Relaxed structures: P-3m1 MgCl2(0001) on P21/m ZrS3(001)

10 cells of MgCl2(0001) on 6 of ZrS3(001), with [1-100] along [1-10]; the film is strained by +0.6% and −1.4% in the plane and +0.1% along its normal. The learned potential PET-MAD placed the film on the substrate, for up to three pairs of terminations. DFT then relaxed up to 6 Å on each side of the interface, with the rest of the substrate held and the rest of the film rigid, and the same atoms of each slab alone.

The interface (80 Cl, 40 Mg, 108 S and 36 Zr atoms), relaxed in r2SCAN+rVV10:
264
Lattice="3.6367 5.1429 0 -14.5468 10.2858 0 0 0 60.48" pbc="T T F"
S -2.734 1.978 6.523
S 0.903 1.978 6.523
S -6.364 5.057 6.516
S -2.727 5.057 6.516
S 0.91 5.057 6.516
S -10.007 7.121 6.523
S -6.37 7.121 6.523
S -2.734 7.121 6.523
S -13.637 10.2 6.516
S -10 10.2 6.516
S -6.364 10.2 6.516
S -10.007 12.264 6.523
Zr -0.911 0.947 8.092
Zr -8.184 6.089 8.092
Zr -4.548 6.089 8.092
Zr -0.911 6.089 8.092
Zr -11.821 11.232 8.092
Zr -8.184 11.232 8.092
S -4.546 3.519 9.004
S -0.909 3.518 9.004
S -11.819 8.661 9.004
S -8.183 8.661 9.004
S -4.546 8.661 9.004
S -11.819 13.804 9.004
S -6.365 6.085 9.956
S -2.728 6.085 9.956
S 0.908 6.085 9.956
S -13.639 11.228 9.956
S -10.002 11.228 9.956
S -6.365 11.228 9.956
Zr -2.728 3.515 10.867
Zr 0.909 3.515 10.867
Zr -10.001 8.658 10.867
Zr -6.364 8.658 10.867
Zr -2.727 8.658 10.867
Zr -10.001 13.801 10.867
S -0.909 2.474 12.427
S -4.546 4.537 12.447
S -0.909 4.537 12.447
S 2.728 4.537 12.447
S -8.183 7.617 12.427
S -4.546 7.617 12.427
S -0.909 7.617 12.427
S -11.819 9.68 12.447
S -8.183 9.68 12.447
S -4.546 9.68 12.447
S -11.819 12.76 12.427
S -8.183 12.76 12.427
S -2.728 3.149 15.487
S 0.909 3.149 15.487
S -6.364 6.229 15.467
S -2.727 6.229 15.467
S 0.909 6.229 15.467
S -10.001 8.292 15.487
S -6.364 8.292 15.487
S -2.727 8.292 15.487
S -13.638 11.371 15.467
S -10.001 11.371 15.467
S -6.364 11.371 15.467
S -10.001 13.435 15.487
Zr -0.909 2.108 17.047
Zr -8.183 7.251 17.047
Zr -4.546 7.251 17.047
Zr -0.909 7.251 17.047
Zr -11.819 12.394 17.047
Zr -8.183 12.394 17.047
S -4.546 4.681 17.944
S -0.909 4.681 17.944
S 2.728 4.681 17.944
S -11.819 9.824 17.944
S -8.183 9.824 17.944
S -4.546 9.824 17.944
S -2.728 2.108 18.917
S 0.909 2.108 18.917
S -10.001 7.251 18.917
S -6.364 7.251 18.917
S -2.728 7.251 18.917
S -10.001 12.394 18.917
Zr -6.364 4.681 19.814
Zr -2.728 4.681 19.814
Zr 0.909 4.681 19.814
Zr -13.638 9.823 19.814
Zr -10.001 9.823 19.814
Zr -6.364 9.823 19.814
S -4.546 3.64 21.373
S -0.909 3.64 21.373
S -4.546 5.703 21.393
S -0.909 5.703 21.393
S 2.728 5.703 21.393
S -11.819 8.783 21.373
S -8.183 8.783 21.373
S -4.546 8.783 21.373
S -11.819 10.846 21.393
S -8.183 10.846 21.393
S -4.546 10.846 21.393
S -11.819 13.925 21.373
S -2.728 2.251 24.413
S 0.909 2.251 24.413
S -2.727 4.315 24.433
S 0.909 4.315 24.433
S -10.001 7.394 24.413
S -6.364 7.394 24.413
S -2.727 7.394 24.413
S -10.001 9.458 24.433
S -6.364 9.458 24.433
S -2.727 9.458 24.433
S -10.001 12.537 24.413
S -10.001 14.601 24.433
Zr -4.546 3.274 25.993
Zr -0.909 3.274 25.993
Zr -11.819 8.417 25.993
Zr -8.183 8.417 25.993
Zr -4.546 8.417 25.993
Zr -11.819 13.56 25.993
S -0.906 0.704 26.892
S -8.182 5.847 26.893
S -4.545 5.845 26.893
S -0.908 5.847 26.891
S -11.822 10.989 26.892
S -8.184 10.988 26.891
S -2.728 3.275 27.864
S 0.911 3.273 27.862
S -10 8.416 27.863
S -6.367 8.417 27.863
S -2.723 8.416 27.863
S -10.002 13.559 27.862
Zr -6.363 5.846 28.763
Zr -2.723 5.844 28.762
Zr 0.913 5.849 28.759
Zr -13.638 10.988 28.765
Zr -10.005 10.985 28.759
Zr -6.367 10.991 28.761
S -0.905 1.739 30.335
S -0.893 4.8 30.313
S 2.722 4.811 30.333
S -4.54 6.895 30.307
S -0.905 6.871 30.344
S -4.549 9.939 30.306
S -11.823 9.95 30.334
S -8.185 9.962 30.338
S -11.814 12.021 30.336
S -8.197 12.032 30.312
S -4.542 4.824 30.354
S -8.185 6.867 30.354
Cl 1.033 2.536 33.63
Cl -10.213 14.357 33.634
Cl -1.909 4.593 33.708
Cl 1.373 6.133 33.659
Cl -1.543 8.191 33.748
Cl -10.56 10.755 33.668
Cl -7.284 12.29 33.719
Cl -4.797 6.638 33.788
Cl -7.662 8.688 33.757
Cl -4.41 10.239 33.792
Mg -0.171 0.816 35.007
Mg 0.185 4.409 35.037
Mg -11.799 9.052 35.042
Mg -11.44 12.652 35.01
Mg -3.094 2.865 35.076
Mg -2.723 6.466 35.132
Mg -8.89 6.995 35.143
Mg -8.524 10.594 35.093
Mg -5.992 4.925 35.164
Mg -5.626 8.532 35.165
Cl -1.007 2.688 36.415
Cl 2.263 4.248 36.394
Cl -12.656 10.948 36.394
Cl -9.393 12.499 36.424
Cl -3.913 4.737 36.505
Cl -0.637 6.281 36.46
Cl -6.841 6.821 36.537
Cl -3.559 8.348 36.532
Cl -9.761 8.902 36.47
Cl -6.486 10.434 36.512
Cl 1.056 2.551 39.559
Cl -1.853 4.608 39.559
Cl 1.42 6.151 39.559
Cl -4.763 6.666 39.559
Cl -1.49 8.208 39.559
Cl -7.672 8.723 39.559
Cl -4.399 10.266 39.559
Cl -10.581 10.78 39.559
Cl -7.308 12.323 39.559
Cl -10.218 14.38 39.559
Mg -0.153 0.84 40.93
Mg -3.063 2.897 40.93
Mg 0.21 4.44 40.93
Mg -5.972 4.954 40.93
Mg -2.699 6.497 40.93
Mg -8.882 7.012 40.93
Mg -5.609 8.554 40.93
Mg -11.791 9.069 40.93
Mg -8.518 10.612 40.93
Mg -11.427 12.669 40.93
Cl -1 2.729 42.3
Cl 2.273 4.272 42.3
Cl -3.91 4.786 42.3
Cl -0.636 6.329 42.3
Cl -6.819 6.843 42.3
Cl -3.546 8.386 42.3
Cl -9.728 8.9 42.3
Cl -6.455 10.443 42.3
Cl -12.638 10.957 42.3
Cl -9.365 12.5 42.3
Cl 1.056 2.551 45.412
Cl -1.853 4.608 45.412
Cl 1.42 6.151 45.412
Cl -4.763 6.666 45.412
Cl -1.49 8.208 45.412
Cl -7.672 8.723 45.412
Cl -4.399 10.266 45.412
Cl -10.581 10.78 45.412
Cl -7.308 12.323 45.412
Cl -10.218 14.38 45.412
Mg -0.153 0.84 46.784
Mg -3.063 2.897 46.784
Mg 0.21 4.44 46.784
Mg -5.972 4.954 46.784
Mg -2.699 6.497 46.784
Mg -8.882 7.012 46.784
Mg -5.609 8.554 46.784
Mg -11.791 9.069 46.784
Mg -8.518 10.612 46.784
Mg -11.427 12.669 46.784
Cl -1 2.729 48.154
Cl 2.273 4.272 48.154
Cl -3.91 4.786 48.154
Cl -0.636 6.329 48.154
Cl -6.819 6.843 48.154
Cl -3.546 8.386 48.154
Cl -9.728 8.9 48.154
Cl -6.455 10.443 48.154
Cl -12.638 10.957 48.154
Cl -9.365 12.5 48.154
Cl 1.071 2.578 51.225
Cl -1.839 4.635 51.225
Cl 1.434 6.178 51.225
Cl -4.748 6.692 51.225
Cl -1.475 8.235 51.225
Cl -7.658 8.75 51.225
Cl -4.385 10.293 51.225
Cl -10.567 10.807 51.225
Cl -7.294 12.35 51.225
Cl -10.203 14.407 51.225
Mg -0.141 0.867 52.595
Mg -3.05 2.925 52.595
Mg 0.223 4.467 52.595
Mg -5.96 4.982 52.595
Mg -2.687 6.524 52.595
Mg -8.869 7.039 52.595
Mg -5.596 8.582 52.595
Mg -11.778 9.096 52.595
Mg -8.505 10.639 52.595
Mg -11.415 12.696 52.595
Cl -0.987 2.755 53.973
Cl 2.287 4.297 53.973
Cl -3.896 4.812 53.973
Cl -0.623 6.355 53.973
Cl -6.805 6.869 53.973
Cl -3.532 8.412 53.973
Cl -9.715 8.926 53.973
Cl -6.441 10.469 53.973
Cl -12.624 10.983 53.973
Cl -9.351 12.526 53.973

The strained slab of P-3m1 MgCl2(0001) alone (80 Cl and 40 Mg atoms), relaxed in r2SCAN+rVV10:
120
Lattice="3.6367 5.1429 0 -14.5468 10.2858 0 0 0 33.6" pbc="T T F"
Cl 1.031 2.522 6.68
Cl -1.877 4.577 6.682
Cl 1.397 6.12 6.679
Cl -4.788 6.634 6.681
Cl -1.514 8.178 6.679
Cl -7.695 8.694 6.681
Cl -4.425 10.236 6.679
Cl -10.604 10.75 6.681
Cl -7.333 12.295 6.676
Cl -10.241 14.35 6.678
Mg -0.177 0.811 8.061
Mg -3.089 2.868 8.062
Mg 0.185 4.411 8.064
Mg -5.999 4.926 8.063
Mg -2.726 6.467 8.063
Mg -8.908 6.985 8.061
Mg -5.634 8.525 8.063
Mg -11.817 9.041 8.062
Mg -8.542 10.585 8.062
Mg -11.451 12.641 8.061
Cl -1.022 2.695 9.431
Cl 2.25 4.242 9.433
Cl -3.935 4.754 9.433
Cl -0.662 6.298 9.434
Cl -6.844 6.813 9.433
Cl -3.568 8.354 9.432
Cl -9.752 8.873 9.431
Cl -6.475 10.415 9.43
Cl -12.66 10.929 9.431
Cl -9.388 12.472 9.433
Cl 1.055 2.551 12.509
Cl -1.855 4.608 12.509
Cl 1.418 6.151 12.509
Cl -4.764 6.665 12.509
Cl -1.491 8.208 12.509
Cl -7.673 8.722 12.509
Cl -4.4 10.265 12.509
Cl -10.583 10.779 12.509
Cl -7.31 12.322 12.509
Cl -10.219 14.379 12.509
Mg -0.155 0.839 13.881
Mg -3.064 2.897 13.881
Mg 0.209 4.439 13.881
Mg -5.974 4.954 13.881
Mg -2.701 6.497 13.881
Mg -8.883 7.011 13.881
Mg -5.61 8.554 13.881
Mg -11.792 9.068 13.881
Mg -8.519 10.611 13.881
Mg -11.429 12.668 13.881
Cl -1.002 2.728 15.251
Cl 2.271 4.271 15.251
Cl -3.911 4.785 15.251
Cl -0.638 6.328 15.251
Cl -6.82 6.843 15.251
Cl -3.547 8.385 15.251
Cl -9.73 8.9 15.251
Cl -6.457 10.443 15.251
Cl -12.639 10.957 15.251
Cl -9.366 12.5 15.251
Cl 1.055 2.551 18.363
Cl -1.855 4.608 18.363
Cl 1.418 6.151 18.363
Cl -4.764 6.665 18.363
Cl -1.491 8.208 18.363
Cl -7.673 8.722 18.363
Cl -4.4 10.265 18.363
Cl -10.583 10.779 18.363
Cl -7.31 12.322 18.363
Cl -10.219 14.379 18.363
Mg -0.155 0.839 19.734
Mg -3.064 2.897 19.734
Mg 0.209 4.439 19.734
Mg -5.974 4.954 19.734
Mg -2.701 6.497 19.734
Mg -8.883 7.011 19.734
Mg -5.61 8.554 19.734
Mg -11.792 9.068 19.734
Mg -8.519 10.611 19.734
Mg -11.429 12.668 19.734
Cl -1.002 2.728 21.104
Cl 2.271 4.271 21.104
Cl -3.911 4.785 21.104
Cl -0.638 6.328 21.104
Cl -6.82 6.843 21.104
Cl -3.547 8.385 21.104
Cl -9.73 8.9 21.104
Cl -6.457 10.443 21.104
Cl -12.639 10.957 21.104
Cl -9.366 12.5 21.104
Cl 1.069 2.578 24.176
Cl -1.84 4.635 24.176
Cl 1.433 6.178 24.176
Cl -4.75 6.692 24.176
Cl -1.477 8.235 24.176
Cl -7.659 8.749 24.176
Cl -4.386 10.292 24.176
Cl -10.568 10.806 24.176
Cl -7.295 12.349 24.176
Cl -10.205 14.406 24.176
Mg -0.142 0.867 25.545
Mg -3.052 2.924 25.545
Mg 0.221 4.467 25.545
Mg -5.961 4.981 25.545
Mg -2.688 6.524 25.545
Mg -8.87 7.038 25.545
Mg -5.597 8.581 25.545
Mg -11.78 9.095 25.545
Mg -8.507 10.638 25.545
Mg -11.416 12.695 25.545
Cl -0.988 2.754 26.924
Cl 2.285 4.297 26.924
Cl -3.897 4.811 26.924
Cl -0.624 6.354 26.924
Cl -6.807 6.868 26.924
Cl -3.534 8.411 26.924
Cl -9.716 8.925 26.924
Cl -6.443 10.468 26.924
Cl -12.625 10.983 26.924
Cl -9.352 12.525 26.924
